Orthorhombic Mg3ZnY2Si4 from first principles

This crystal was built from Mg2YSi2 (P4/mmm; itself a constructed crystal) by replacing 25% of the Mg by Zn in an ordered pattern.

How was it computed?
Structure relaxed by r2SCAN in our DFT code. Relaxed separately: the hybrid HSE06 (our DFT code), PBEsol (our DFT code) and the machine-learned potential PET-MAD-S 1.6.

Computing times, on virtual CPUs of a shared AMD EPYC server
Method | k-points | One run
r2SCAN (our DFT code) | 6×6×6 | 60 s on 1 CPU
PBEsol (our DFT code) | 6×6×6 | 30 s on 1 CPU
r2SCAN-L (VASP) | 6×6×6 | not given
HSE06 (our DFT code) | 6×6×6 | 58 s on 6 CPUs
HSE12 (our DFT code) | 6×6×6 | 54 s on 6 CPUs
PET-MAD-S 1.6 | n/a | under 1 s on 1 CPU
One run is the wall time to compute the 10-atom cell from scratch, at fixed geometry with those k-points, plus any analysis of its bands, orbitals and charges, which differs between methods.

HSE06 tends to make a metal's bands too wide and its moments too large, so a GGA is often nearer to measurement. The density of states is a broadened average over interpolated bands, and can be 20% or more from the value at the Fermi level itself.

Where are the atoms?
Orthorhombic, Fmmm (No. 69), with a = 8.142 Å, b = 8.345 Å, c = 11.429 Å
Zn 4b (0, 0, 1/2)
Mg 4a (0, 0, 0), 8e (1/4, 1/4, 0)
Si 16n (0.251, 0, 0.1502)
Y 8c (0, 1/4, 1/4)

What is known of its stability?
At 0 K, r2SCAN finds no imaginary vibration at the zone centre, though PBEsol finds it unstable, with imaginary vibration at the zone centre (down to 31i cm⁻¹).

What does the calculation predict?
Property | r2SCAN | HSE06 | PBEsol | PET-MAD-S 1.6
Formation energy (eV/atom) | −0.409 | −0.407 | −0.408 | −0.430
Volume per atom (Å³) | 19.41 | 19.43 | 18.98 | 19.25
Bulk modulus (GPa) | n/a | 77 | 78 | 74
Density of states within 0.4 eV of E_F (states/eV per atom) | 0.29 | 0.25 | 0.32 | n/a
Shear modulus (GPa) | n/a | 45 | 45 | 44
Debye temperature from elasticity (K) | n/a | 431 | 429 | 424

It has no band gap in r2SCAN, and the states at the Fermi level are mainly Si p and Y d. It has none in HSE06 or HSE12 either.